Relaxed structures from a DFT study of an adlayer of HCOO on W(110)

They can include metastable forms and reference structures, such as a clean host or a free molecule. Learned potentials proposed many of the starting structures, and made any amorphous part.

A slab (C10H10O20W64), relaxed in rev-vdW-DF2 with the first 32 atoms held:
104
Lattice="10.9878 0 0 -3.6626 10.3594 0 0 0 25" pbc="T T F"
W 0 0 6
W 2.747 0 6
W 5.494 0 6
W 8.241 0 6
W -0.916 2.59 6
W 1.831 2.59 6
W 4.578 2.59 6
W 7.325 2.59 6
W -1.831 5.18 6
W 0.916 5.18 6
W 3.663 5.18 6
W 6.41 5.18 6
W -2.747 7.769 6
W 0 7.769 6
W 2.747 7.769 6
W 5.494 7.769 6
W 0.916 1.295 8.243
W 3.663 1.295 8.243
W 6.41 1.295 8.243
W 9.156 1.295 8.243
W 0 3.885 8.243
W 2.747 3.885 8.243
W 5.494 3.885 8.243
W 8.241 3.885 8.243
W -0.916 6.475 8.243
W 1.831 6.475 8.243
W 4.578 6.475 8.243
W 7.325 6.475 8.243
W -1.831 9.064 8.243
W 0.916 9.064 8.243
W 3.663 9.064 8.243
W 6.41 9.064 8.243
W 5.488 0.001 10.479
W 1.833 2.593 10.466
W 4.584 2.588 10.479
W 7.323 2.601 10.479
W 10.065 2.591 10.468
W 0.905 5.181 10.474
W 3.676 5.176 10.473
W 6.41 5.183 10.482
W 9.149 5.193 10.486
W -2.74 7.757 10.486
W -0.001 7.767 10.482
W 2.734 7.774 10.473
W 5.505 7.769 10.474
W -0.913 10.349 10.479
W -3.655 10.358 10.468
W 4.577 10.356 10.466
W 0.913 1.28 12.67
W 3.668 1.309 12.68
W 6.404 1.282 12.68
W 9.16 1.31 12.67
W 0.014 3.881 12.67
W 2.743 3.857 12.665
W 8.234 3.882 12.691
W 1.84 6.484 12.655
W 4.569 6.465 12.655
W -1.824 9.068 12.691
W 3.667 9.093 12.665
W 6.396 9.068 12.67
W 5.492 3.899 12.779
W -0.92 6.462 12.792
W 7.33 6.487 12.793
W 0.918 9.051 12.779
O 1.042 1.09 14.744
O 3.919 1.335 14.721
O 6.154 1.256 14.721
O 9.031 1.501 14.743
O 8.371 3.634 14.74
O 0.286 3.75 14.729
O 2.524 3.796 14.745
O 5.474 3.898 14.713
O 2.09 6.465 14.712
O 4.32 6.484 14.712
O 0.937 9.053 14.713
O 3.886 9.153 14.745
O 6.125 9.199 14.729
O -1.96 9.315 14.741
O -0.767 6.479 14.755
O 7.177 6.47 14.755
C 1.39 0.027 15.348
C 5.037 1.296 15.328
C 8.684 2.563 15.348
C 1.403 3.733 15.337
C 3.205 6.475 15.313
C 5.008 9.217 15.337
C -0.908 5.85 15.932
C 7.319 7.099 15.932
C 5.704 4.202 16.001
H -1.865 5.305 16.018
H 8.276 7.644 16.019
C 0.708 8.747 16
H 5.368 5.215 16.27
H 1.039 7.733 16.268
H 1.431 0.03 16.446
H 5.037 1.296 16.422
H 8.644 2.561 16.445
H 1.389 3.681 16.435
H 3.205 6.475 16.415
H 5.021 9.269 16.435
O 6.233 3.44 16.784
O -0.082 5.886 16.82
O 6.493 7.062 16.82
O 0.183 9.511 16.786

A slab (C10H10O20W64), relaxed in rev-vdW-DF2 with the first 32 atoms held:
104
Lattice="10.9878 0 0 -3.6626 10.3594 0 0 0 25" pbc="T T F"
W 0 0 6
W 2.747 0 6
W 5.494 0 6
W 8.241 0 6
W -0.916 2.59 6
W 1.831 2.59 6
W 4.578 2.59 6
W 7.325 2.59 6
W -1.831 5.18 6
W 0.916 5.18 6
W 3.663 5.18 6
W 6.41 5.18 6
W -2.747 7.769 6
W 0 7.769 6
W 2.747 7.769 6
W 5.494 7.769 6
W 0.916 1.295 8.243
W 3.663 1.295 8.243
W 6.41 1.295 8.243
W 9.156 1.295 8.243
W 0 3.885 8.243
W 2.747 3.885 8.243
W 5.494 3.885 8.243
W 8.241 3.885 8.243
W -0.916 6.475 8.243
W 1.831 6.475 8.243
W 4.578 6.475 8.243
W 7.325 6.475 8.243
W -1.831 9.064 8.243
W 0.916 9.064 8.243
W 3.663 9.064 8.243
W 6.41 9.064 8.243
W 5.481 0.003 10.477
W 1.843 2.586 10.473
W 4.581 2.591 10.482
W 7.322 2.591 10.486
W 10.068 2.586 10.464
W 0.906 5.18 10.47
W 3.668 5.185 10.466
W 6.413 5.188 10.474
W 9.15 5.19 10.478
W -2.74 7.757 10.485
W -0.003 7.77 10.482
W 2.73 7.777 10.473
W 5.504 7.767 10.476
W -3.652 10.354 10.471
W -0.907 10.351 10.495
W 4.575 10.357 10.463
W 0.898 1.26 12.673
W 6.42 1.319 12.694
W 9.177 1.312 12.659
W 0.019 3.882 12.655
W 2.738 3.861 12.665
W 5.469 3.885 12.694
W 8.254 3.888 12.674
W 4.566 6.441 12.672
W 1.843 6.498 12.656
W -1.834 9.043 12.701
W 3.668 9.114 12.653
W 6.392 9.051 12.667
W 3.66 1.304 12.769
W -0.915 6.469 12.786
W 7.304 6.455 12.795
W 0.928 9.079 12.809
O 0.905 1.007 14.744
O 3.608 1.289 14.731
O 9.149 1.532 14.735
O 5.607 3.681 14.743
O 8.489 3.667 14.717
O 0.254 3.786 14.724
O 2.485 3.862 14.735
O 4.322 6.439 14.746
O 7.224 6.429 14.742
O -0.786 6.514 14.719
O 2.091 6.506 14.705
O 1.006 9.06 14.711
O 3.885 9.199 14.695
O 6.116 9.182 14.742
O 6.375 1.577 14.754
O -2.066 9.235 14.755
C 8.881 2.622 15.326
C 6.043 2.654 15.348
C 1.366 3.81 15.334
C 3.191 6.479 15.332
C 4.984 9.257 15.318
C -2.49 10.276 15.346
C 3.541 1.595 16.018
C -0.914 5.988 15.952
C 6.778 6.34 15.995
C 0.954 8.826 16.044
H -1.891 5.504 16.113
H 3.763 2.657 16.232
H 6.237 7.25 16.309
H 6.145 2.704 16.442
H 8.979 2.668 16.422
H 1.353 3.797 16.434
H 3.16 6.497 16.431
H -0.081 8.669 16.385
H 4.947 9.368 16.413
H -2.629 10.236 16.433
O 6.983 5.404 16.741
O -0.045 6.056 16.795
O 1.929 8.806 16.754
O 3.249 0.803 16.896

A slab (C10H10O20W64), relaxed in rev-vdW-DF2 with the first 32 atoms held:
104
Lattice="10.9878 0 0 -3.6626 10.3594 0 0 0 25" pbc="T T F"
W 0 0 6
W 2.747 0 6
W 5.494 0 6
W 8.241 0 6
W -0.916 2.59 6
W 1.831 2.59 6
W 4.578 2.59 6
W 7.325 2.59 6
W -1.831 5.18 6
W 0.916 5.18 6
W 3.663 5.18 6
W 6.41 5.18 6
W -2.747 7.769 6
W 0 7.769 6
W 2.747 7.769 6
W 5.494 7.769 6
W 0.916 1.295 8.243
W 3.663 1.295 8.243
W 6.41 1.295 8.243
W 9.156 1.295 8.243
W 0 3.885 8.243
W 2.747 3.885 8.243
W 5.494 3.885 8.243
W 8.241 3.885 8.243
W -0.916 6.475 8.243
W 1.831 6.475 8.243
W 4.578 6.475 8.243
W 7.325 6.475 8.243
W -1.831 9.064 8.243
W 0.916 9.064 8.243
W 3.663 9.064 8.243
W 6.41 9.064 8.243
W 5.492 0.004 10.475
W 1.832 2.589 10.467
W 4.58 2.59 10.48
W 7.321 2.601 10.481
W 10.065 2.59 10.468
W 0.904 5.179 10.474
W 3.674 5.178 10.473
W 6.408 5.184 10.484
W 9.147 5.19 10.485
W -2.738 7.755 10.485
W 0 7.766 10.478
W 2.734 7.773 10.471
W 5.505 7.768 10.477
W -0.912 10.349 10.481
W -3.654 10.355 10.47
W 4.578 10.358 10.465
W 0.912 1.273 12.675
W 3.671 1.297 12.686
W 6.399 1.298 12.682
W 9.162 1.308 12.663
W 2.735 3.85 12.664
W 0.007 3.878 12.672
W 8.228 3.878 12.69
W 1.846 6.481 12.659
W 4.564 6.47 12.669
W -1.824 9.066 12.69
W 3.671 9.1 12.656
W 6.399 9.063 12.675
W 5.483 3.903 12.767
W -0.915 6.457 12.791
W 7.325 6.482 12.797
W 0.923 9.052 12.771
O 9.054 1.489 14.739
O 0.268 3.754 14.735
O 2.501 3.784 14.717
O 5.399 3.945 14.711
O -0.771 6.502 14.72
O 2.073 6.471 14.714
O 4.304 6.5 14.739
O 7.257 6.508 14.749
O 0.991 9.023 14.694
O 3.89 9.188 14.711
O 6.126 9.195 14.741
O -1.968 9.293 14.74
O 1.018 1.065 14.75
O 3.919 1.282 14.755
O 6.162 1.32 14.751
O 8.358 3.616 14.758
C 8.712 2.547 15.347
C 1.394 3.74 15.331
C 3.179 6.487 15.334
C 4.995 9.25 15.325
C -2.318 10.35 15.347
C 5.042 1.302 15.352
C -0.879 5.894 15.924
C 5.562 4.173 16.009
H -1.785 5.274 15.996
C 7.08 6.968 15.992
C 0.838 8.79 16.01
H 6.633 4.228 16.29
H 6.019 6.915 16.299
H -0.182 8.451 16.26
H 8.723 2.54 16.449
H 1.405 3.708 16.43
H 3.158 6.49 16.433
H 4.973 9.341 16.421
H -2.338 10.329 16.447
H 5.044 1.301 16.451
O 7.968 7.345 16.725
O 4.658 4.287 16.812
O -0.057 6.014 16.8
O 1.72 8.975 16.818

A slab (C11H11O22W64), relaxed in rev-vdW-DF2 with the first 32 atoms held:
108
Lattice="10.9878 0 0 -3.6626 10.3594 0 0 0 25" pbc="T T F"
W 0 0 6
W 2.747 0 6
W 5.494 0 6
W 8.241 0 6
W -0.916 2.59 6
W 1.831 2.59 6
W 4.578 2.59 6
W 7.325 2.59 6
W -1.831 5.18 6
W 0.916 5.18 6
W 3.663 5.18 6
W 6.41 5.18 6
W -2.747 7.769 6
W 0 7.769 6
W 2.747 7.769 6
W 5.494 7.769 6
W 0.916 1.295 8.243
W 3.663 1.295 8.243
W 6.41 1.295 8.243
W 9.156 1.295 8.243
W 0 3.885 8.243
W 2.747 3.885 8.243
W 5.494 3.885 8.243
W 8.241 3.885 8.243
W -0.916 6.475 8.243
W 1.831 6.475 8.243
W 4.578 6.475 8.243
W 7.325 6.475 8.243
W -1.831 9.064 8.243
W 0.916 9.064 8.243
W 3.663 9.064 8.243
W 6.41 9.064 8.243
W 0.005 0.002 10.456
W 5.493 0.011 10.498
W 8.214 0.004 10.486
W 1.856 2.578 10.464
W 4.595 2.592 10.505
W 7.314 2.592 10.485
W 10.07 2.581 10.461
W 0.92 5.178 10.459
W 3.666 5.191 10.495
W 6.399 5.18 10.507
W 9.149 5.181 10.476
W 0.011 7.766 10.473
W 2.748 7.775 10.492
W 5.492 7.769 10.485
W 8.237 7.764 10.457
W -0.911 10.355 10.472
W 2.73 3.829 12.648
W 0.051 3.859 12.63
W 6.427 9.085 12.613
W 0.916 1.234 12.665
W 9.181 1.352 12.662
W 8.323 3.968 12.677
W -0.942 6.425 12.658
W 4.556 6.489 12.722
W 7.327 6.531 12.747
W -1.854 9.034 12.684
W 0.869 9.013 12.672
W 3.652 9.066 12.716
W 3.637 1.268 12.757
W 6.42 1.324 12.771
W 5.516 3.894 12.762
W 1.791 6.453 12.765
O 6.228 2.733 14.406
O 4.829 5.139 14.352
O 4.262 7.883 14.416
O 3.142 10.34 14.361
O 0.653 1.155 14.717
O 3.627 1.257 14.73
O 9.413 1.329 14.716
O 0.301 3.78 14.706
O 2.521 3.771 14.73
O 8.715 4.211 14.708
O -1.056 6.114 14.733
O 1.78 6.404 14.699
O 7.155 6.485 14.716
O -1.632 8.916 14.741
O 6.147 9.041 14.748
O 0.603 8.956 14.752
C 5.218 8.337 15.198
C 10.524 1.217 15.32
C 1.404 3.763 15.33
C -1.571 5.099 15.303
C -0.52 8.89 15.35
C 6.75 3.017 15.651
C 4.538 5.031 15.674
C 2.854 10.24 15.689
H 6.724 4.092 15.888
H 5.627 0.448 15.973
C 3.51 1.474 16.031
H 4.591 3.988 16.013
C 1.715 6.75 15.998
C 7.453 6.816 15.976
H 7.84 7.845 16.088
H 5.196 7.997 16.235
H 2.347 7.615 16.251
H 10.521 1.17 16.42
H 4.274 2.179 16.426
O 7.152 2.168 16.405
H 1.393 3.718 16.427
H -1.437 5.003 16.388
O 4.267 5.956 16.398
H -0.522 8.788 16.444
O 3.487 9.544 16.446
O 2.697 0.947 16.762
O 1.034 6.147 16.799
O 7.303 6.043 16.903

A slab (C11H11O22W64), relaxed in rev-vdW-DF2 with the first 32 atoms held:
108
Lattice="10.9878 0 0 -3.6626 10.3594 0 0 0 25" pbc="T T F"
W 0 0 6
W 2.747 0 6
W 5.494 0 6
W 8.241 0 6
W -0.916 2.59 6
W 1.831 2.59 6
W 4.578 2.59 6
W 7.325 2.59 6
W -1.831 5.18 6
W 0.916 5.18 6
W 3.663 5.18 6
W 6.41 5.18 6
W -2.747 7.769 6
W 0 7.769 6
W 2.747 7.769 6
W 5.494 7.769 6
W 0.916 1.295 8.243
W 3.663 1.295 8.243
W 6.41 1.295 8.243
W 9.156 1.295 8.243
W 0 3.885 8.243
W 2.747 3.885 8.243
W 5.494 3.885 8.243
W 8.241 3.885 8.243
W -0.916 6.475 8.243
W 1.831 6.475 8.243
W 4.578 6.475 8.243
W 7.325 6.475 8.243
W -1.831 9.064 8.243
W 0.916 9.064 8.243
W 3.663 9.064 8.243
W 6.41 9.064 8.243
W 0.005 0.002 10.459
W 5.495 0.009 10.494
W 8.215 0.002 10.485
W 1.854 2.577 10.465
W 4.596 2.591 10.503
W 7.314 2.593 10.483
W 10.07 2.583 10.458
W 0.92 5.178 10.459
W 3.666 5.189 10.496
W 6.398 5.179 10.51
W 9.148 5.182 10.476
W 0.01 7.767 10.472
W 2.75 7.773 10.492
W 5.492 7.768 10.488
W 8.237 7.765 10.459
W -0.912 10.355 10.474
W 9.185 1.349 12.649
W 2.729 3.829 12.647
W 0.048 3.86 12.627
W 6.427 9.083 12.62
W 0.915 1.236 12.668
W 3.637 1.268 12.747
W 8.322 3.973 12.68
W -0.942 6.433 12.657
W 4.557 6.482 12.73
W -1.849 9.041 12.69
W 0.875 9.013 12.666
W 3.652 9.061 12.718
W 6.423 1.321 12.77
W 5.516 3.888 12.763
W 1.791 6.454 12.762
W 7.326 6.535 12.752
O 4.828 5.114 14.346
O 3.137 10.341 14.35
O 6.271 2.733 14.389
O 4.254 7.87 14.417
O 3.675 1.291 14.714
O 9.398 1.333 14.696
O 0.289 3.796 14.706
O 2.508 3.786 14.722
O 8.714 4.233 14.705
O -1.057 6.134 14.733
O 1.775 6.402 14.699
O 7.144 6.483 14.719
O 0.635 8.964 14.746
O 0.638 1.153 14.75
O -1.604 8.962 14.764
O 6.128 9.043 14.76
C 5.202 8.33 15.206
C 10.491 1.225 15.324
C 1.394 3.806 15.325
C -1.573 5.119 15.302
C -0.48 8.921 15.355
C 6.799 3.003 15.648
C 4.535 4.977 15.679
C 2.866 10.282 15.692
H 6.68 4.061 15.927
H 5.695 0.567 15.992
C 3.382 1.488 15.989
H 4.575 3.927 16.004
C 1.73 6.778 15.99
C 7.459 6.836 15.97
H 7.854 7.864 16.055
H 2.332 1.24 16.234
H 2.401 7.618 16.226
H 5.181 7.982 16.24
O 7.314 2.171 16.34
H 10.451 1.19 16.424
H 1.389 3.813 16.424
H -1.444 5.023 16.388
O 4.276 5.906 16.4
O 3.476 9.549 16.435
H -0.467 8.831 16.453
O 4.187 1.875 16.819
O 1.023 6.222 16.804
O 7.315 6.084 16.914

A slab (C11H11O22W64), relaxed in rev-vdW-DF2 with the first 32 atoms held:
108
Lattice="10.9878 0 0 -3.6626 10.3594 0 0 0 25" pbc="T T F"
W 0 0 6
W 2.747 0 6
W 5.494 0 6
W 8.241 0 6
W -0.916 2.59 6
W 1.831 2.59 6
W 4.578 2.59 6
W 7.325 2.59 6
W -1.831 5.18 6
W 0.916 5.18 6
W 3.663 5.18 6
W 6.41 5.18 6
W -2.747 7.769 6
W 0 7.769 6
W 2.747 7.769 6
W 5.494 7.769 6
W 0.916 1.295 8.243
W 3.663 1.295 8.243
W 6.41 1.295 8.243
W 9.156 1.295 8.243
W 0 3.885 8.243
W 2.747 3.885 8.243
W 5.494 3.885 8.243
W 8.241 3.885 8.243
W -0.916 6.475 8.243
W 1.831 6.475 8.243
W 4.578 6.475 8.243
W 7.325 6.475 8.243
W -1.831 9.064 8.243
W 0.916 9.064 8.243
W 3.663 9.064 8.243
W 6.41 9.064 8.243
W 5.501 0.003 10.481
W 8.222 0.005 10.508
W 10.98 0.007 10.458
W 1.845 2.58 10.466
W 4.6 2.596 10.486
W 7.326 2.581 10.503
W 10.068 2.579 10.456
W 0.921 5.181 10.455
W 3.666 5.19 10.491
W 6.398 5.18 10.508
W 9.147 5.183 10.474
W 0.01 7.766 10.469
W 2.75 7.774 10.489
W 5.492 7.77 10.494
W 8.236 7.766 10.459
W -0.913 10.357 10.475
W 2.734 3.836 12.642
W 0.049 3.858 12.618
W 6.43 9.102 12.632
W 0.941 1.259 12.67
W 3.668 1.261 12.672
W 8.322 3.974 12.673
W -0.948 6.421 12.658
W 4.556 6.483 12.726
W -1.851 9.031 12.674
W 0.876 9.011 12.661
W 3.636 9.051 12.719
W 6.39 1.303 12.765
W 9.229 1.359 12.801
W 5.501 3.88 12.754
W 1.793 6.454 12.754
W 7.326 6.534 12.753
O 6.216 2.725 14.39
O 4.834 5.119 14.351
O 4.246 7.876 14.433
O 3.113 10.334 14.359
O 1.216 1.147 14.722
O 9.271 1.413 14.721
O 0.286 3.788 14.661
O 2.497 3.824 14.709
O 8.68 4.212 14.706
O -1.065 6.095 14.729
O 1.762 6.398 14.692
O 7.146 6.503 14.718
O -1.611 8.866 14.746
O 0.621 8.933 14.737
O 3.455 1.264 14.763
O 6.119 9.058 14.763
C 5.189 8.354 15.21
C 2.322 1.195 15.344
C 1.371 3.823 15.304
C -1.579 5.078 15.301
C -0.49 8.829 15.343
C 6.661 3.022 15.653
C 4.516 4.98 15.668
C 2.68 10.259 15.658
H 5.444 0.501 15.837
H 6.685 4.103 15.862
H 4.5 3.923 15.973
C 1.732 6.772 15.984
C 7.442 6.822 15.981
C 9.52 1.348 16.051
H 7.806 7.858 16.102
H 2.432 7.585 16.22
H 5.132 8.073 16.266
H 2.294 1.176 16.445
H 1.334 3.83 16.4
H -1.424 4.96 16.38
O 4.295 5.902 16.412
H -0.477 8.688 16.435
H 8.998 0.494 16.517
O 6.971 2.177 16.456
O 3.239 9.566 16.475
O 10.211 2.127 16.658
O 1.005 6.243 16.798
O 7.314 6.036 16.899

A slab (C12H12O24W64), relaxed in rev-vdW-DF2 with the first 32 atoms held:
112
Lattice="10.9878 0 0 -3.6626 10.3594 0 0 0 25" pbc="T T F"
W 0 0 6
W 2.747 0 6
W 5.494 0 6
W 8.241 0 6
W -0.916 2.59 6
W 1.831 2.59 6
W 4.578 2.59 6
W 7.325 2.59 6
W -1.831 5.18 6
W 0.916 5.18 6
W 3.663 5.18 6
W 6.41 5.18 6
W -2.747 7.769 6
W 0 7.769 6
W 2.747 7.769 6
W 5.494 7.769 6
W 0.916 1.295 8.243
W 3.663 1.295 8.243
W 6.41 1.295 8.243
W 9.156 1.295 8.243
W 0 3.885 8.243
W 2.747 3.885 8.243
W 5.494 3.885 8.243
W 8.241 3.885 8.243
W -0.916 6.475 8.243
W 1.831 6.475 8.243
W 4.578 6.475 8.243
W 7.325 6.475 8.243
W -1.831 9.064 8.243
W 0.916 9.064 8.243
W 3.663 9.064 8.243
W 6.41 9.064 8.243
W 1.859 2.591 10.441
W 0.912 5.178 10.449
W 0.009 7.764 10.444
W 5.5 0.014 10.469
W 8.245 0.013 10.502
W 4.599 2.585 10.49
W 7.328 2.586 10.513
W 10.064 2.579 10.465
W 3.66 5.197 10.482
W 6.396 5.173 10.494
W 9.141 5.184 10.474
W 2.743 7.761 10.479
W 5.482 7.775 10.485
W 8.228 7.785 10.496
W -0.911 10.355 10.496
W 7.325 10.353 10.506
W 2.741 3.811 12.627
W 0.017 3.859 12.616
W -0.952 6.456 12.642
W 0.901 9.04 12.617
W 6.413 1.298 12.728
W 0.971 1.372 12.659
W 5.47 3.929 12.701
W 8.33 4.007 12.719
W 1.736 6.401 12.742
W 4.542 6.471 12.721
W 7.295 6.513 12.727
W 3.617 9.067 12.667
W 3.712 1.275 12.762
W 9.272 1.357 12.798
W -1.728 8.999 12.762
W 6.281 9.04 12.755
O -3.195 9.422 14.1
O 6.435 2.862 14.23
O 3.814 7.702 14.272
O 4.805 5.106 14.366
O 3.193 10.328 14.376
C 0.16 0.373 14.507
O 1.227 1.147 14.659
O 3.949 1.324 14.733
O 8.866 1.716 14.728
O 0.224 3.71 14.686
O 2.447 3.72 14.687
O 8.671 4.37 14.738
O -1.016 6.192 14.71
O 1.635 6.261 14.677
O 7.154 6.619 14.68
O 1.043 8.944 14.695
O 5.59 8.994 14.74
O -1.16 8.799 14.893
H 10.415 0.33 15.31
C 1.333 3.657 15.293
C -1.589 5.243 15.315
C 4.651 8.241 15.26
C -0.014 8.794 15.392
C 6.58 3.196 15.575
C 4.418 4.838 15.643
C 3.126 10.076 15.625
H 6.692 4.28 15.717
H 4.465 3.763 15.868
C 7.36 7.025 15.937
C 3.627 1.284 16.023
C 9.169 1.869 16.021
C 1.619 6.512 15.989
H 4.957 7.472 15.978
H 7.624 8.094 16.021
O 3.72 9.071 16.157
H 6.202 0.36 16.287
H 2.703 1.831 16.262
H 9.26 2.92 16.332
H 2.25 7.364 16.281
H 1.331 3.547 16.385
H -1.473 5.189 16.405
O 6.598 2.383 16.456
O 4.098 5.669 16.454
H 0.092 8.67 16.48
O 9.33 0.94 16.789
O 0.971 5.864 16.787
O 4.275 0.711 16.88
O 7.261 6.263 16.879

A slab (C12H12O24W64), relaxed in rev-vdW-DF2 with the first 32 atoms held:
112
Lattice="10.9878 0 0 -3.6626 10.3594 0 0 0 25" pbc="T T F"
W 0 0 6
W 2.747 0 6
W 5.494 0 6
W 8.241 0 6
W -0.916 2.59 6
W 1.831 2.59 6
W 4.578 2.59 6
W 7.325 2.59 6
W -1.831 5.18 6
W 0.916 5.18 6
W 3.663 5.18 6
W 6.41 5.18 6
W -2.747 7.769 6
W 0 7.769 6
W 2.747 7.769 6
W 5.494 7.769 6
W 0.916 1.295 8.243
W 3.663 1.295 8.243
W 6.41 1.295 8.243
W 9.156 1.295 8.243
W 0 3.885 8.243
W 2.747 3.885 8.243
W 5.494 3.885 8.243
W 8.241 3.885 8.243
W -0.916 6.475 8.243
W 1.831 6.475 8.243
W 4.578 6.475 8.243
W 7.325 6.475 8.243
W -1.831 9.064 8.243
W 0.916 9.064 8.243
W 3.663 9.064 8.243
W 6.41 9.064 8.243
W 0.916 5.181 10.45
W 5.497 0.009 10.489
W 8.23 0.01 10.508
W 10.984 0.006 10.502
W 1.852 2.586 10.451
W 4.597 2.587 10.498
W 7.325 2.586 10.492
W 10.065 2.587 10.459
W 3.664 5.189 10.487
W 6.395 5.181 10.498
W 9.142 5.188 10.471
W 0.008 7.761 10.45
W 2.746 7.771 10.486
W 5.478 7.769 10.478
W 8.231 7.783 10.484
W -0.913 10.353 10.488
W 0.979 1.373 12.648
W 2.731 3.823 12.621
W 0.035 3.867 12.619
W 0.868 9.025 12.631
W 5.504 3.907 12.735
W 8.328 3.975 12.672
W -0.965 6.433 12.652
W 1.764 6.435 12.737
W 4.542 6.48 12.721
W 7.302 6.536 12.734
W -1.753 9.005 12.707
W 3.643 9.049 12.719
W 6.293 9.037 12.709
W 3.681 1.281 12.764
W 6.41 1.306 12.763
W 9.173 1.414 12.763
O -3.204 10 13.908
O 6.28 2.768 14.343
O 3.128 10.319 14.348
O 4.836 5.121 14.354
O 4.016 7.763 14.418
O 9.239 1.369 14.717
O 0.26 3.763 14.694
O 2.48 3.808 14.69
O 8.667 4.24 14.719
O -1.048 6.099 14.716
O 1.707 6.345 14.677
O 7.162 6.504 14.708
O 0.849 8.904 14.712
O 3.817 1.336 14.751
O -1.36 8.742 14.824
O 5.874 8.902 14.838
O 1.149 1.342 14.989
C 0.703 0.203 15.106
C 1.37 3.787 15.304
C -1.596 5.115 15.301
C 4.944 8.187 15.26
C -0.22 8.713 15.373
C 6.599 3.067 15.642
C 4.471 4.91 15.645
C 2.828 10.168 15.667
H 6.675 4.15 15.827
H 4.541 3.848 15.912
H 5.618 0.365 15.995
C 3.525 1.41 16.042
C 9.393 1.63 16.029
C 1.692 6.653 15.981
C 7.421 6.819 15.973
H -3.197 10.038 16.031
H 7.881 7.815 16.108
H 2.346 7.497 16.245
H 9.152 2.667 16.292
H 4.956 7.737 16.254
H 3.327 2.438 16.395
H 1.368 3.759 16.4
H -1.466 5.039 16.39
O 4.147 5.768 16.426
H -0.152 8.47 16.439
O 3.481 9.454 16.398
O 6.779 2.225 16.488
O 3.508 0.465 16.809
O 9.771 0.807 16.833
O 1.012 6.054 16.791
O 7.183 6.064 16.897

A slab (C12H12O24W64), relaxed in rev-vdW-DF2 with the first 32 atoms held:
112
Lattice="10.9878 0 0 -3.6626 10.3594 0 0 0 25" pbc="T T F"
W 0 0 6
W 2.747 0 6
W 5.494 0 6
W 8.241 0 6
W -0.916 2.59 6
W 1.831 2.59 6
W 4.578 2.59 6
W 7.325 2.59 6
W -1.831 5.18 6
W 0.916 5.18 6
W 3.663 5.18 6
W 6.41 5.18 6
W -2.747 7.769 6
W 0 7.769 6
W 2.747 7.769 6
W 5.494 7.769 6
W 0.916 1.295 8.243
W 3.663 1.295 8.243
W 6.41 1.295 8.243
W 9.156 1.295 8.243
W 0 3.885 8.243
W 2.747 3.885 8.243
W 5.494 3.885 8.243
W 8.241 3.885 8.243
W -0.916 6.475 8.243
W 1.831 6.475 8.243
W 4.578 6.475 8.243
W 7.325 6.475 8.243
W -1.831 9.064 8.243
W 0.916 9.064 8.243
W 3.663 9.064 8.243
W 6.41 9.064 8.243
W 1.856 2.603 10.425
W 0.918 5.18 10.444
W 0.024 7.753 10.447
W 5.495 0.011 10.505
W 8.218 0.015 10.528
W 4.594 2.57 10.505
W 7.316 2.572 10.54
W 10.042 2.601 10.453
W 3.669 5.203 10.465
W 6.411 5.17 10.509
W 9.152 5.184 10.476
W 2.758 7.771 10.484
W 5.493 7.78 10.492
W 8.24 7.767 10.487
W -0.926 10.338 10.494
W 7.303 10.353 10.463
W 0.853 1.386 12.545
W 0.042 3.872 12.636
W 2.774 3.869 12.572
W 0.904 9.013 12.642
W 5.5 3.946 12.675
W -0.906 6.42 12.656
W 1.797 6.439 12.737
W 4.594 6.485 12.716
W 7.334 6.548 12.743
W -1.725 8.919 12.728
W 3.657 9.05 12.732
W 6.371 9.115 12.714
W 3.639 1.234 12.761
W 9.183 1.38 12.785
W 8.36 3.991 12.756
W 6.279 1.234 12.877
O -3.048 9.887 13.946
O 6.77 3.039 14.127
O 2.113 1.2 14.266
O 4.904 5.129 14.358
O 4.132 7.739 14.383
O 3.226 10.268 14.433
C 0.881 0.777 14.554
O 4.635 1.465 14.593
O 9.102 1.426 14.736
O 0.439 3.669 14.659
O 2.652 3.768 14.656
O -0.877 6.098 14.733
O 1.81 6.343 14.669
O 7.263 6.549 14.73
O 0.919 8.985 14.737
O 8.888 4.23 14.777
O -1.275 8.645 14.84
O 5.878 9.021 14.892
C 5.035 8.177 15.248
C 1.546 3.644 15.272
C -1.388 5.118 15.35
C -0.152 8.747 15.388
C 6.885 3.426 15.492
H 0.489 0.959 15.552
H 6.856 4.514 15.617
C 4.576 4.913 15.652
C 3.06 10.161 15.749
C 4.262 1.433 15.897
H 4.664 3.851 15.918
C 1.776 6.577 15.988
C 7.563 6.976 15.961
H 7.827 8.045 16.02
C 9.305 1.461 16.063
H 6.23 0.663 16.199
H 5.085 7.644 16.2
H 2.341 7.474 16.284
O 3.367 0.777 16.379
O 6.959 2.621 16.376
H 1.543 3.481 16.357
H -1.226 5.032 16.432
O 3.491 9.247 16.436
H 4.891 2.092 16.521
O 4.27 5.764 16.451
H -0.078 8.605 16.477
H 8.65 0.768 16.614
O 10.142 2.135 16.621
O 1.181 5.864 16.77
O 7.529 6.23 16.922
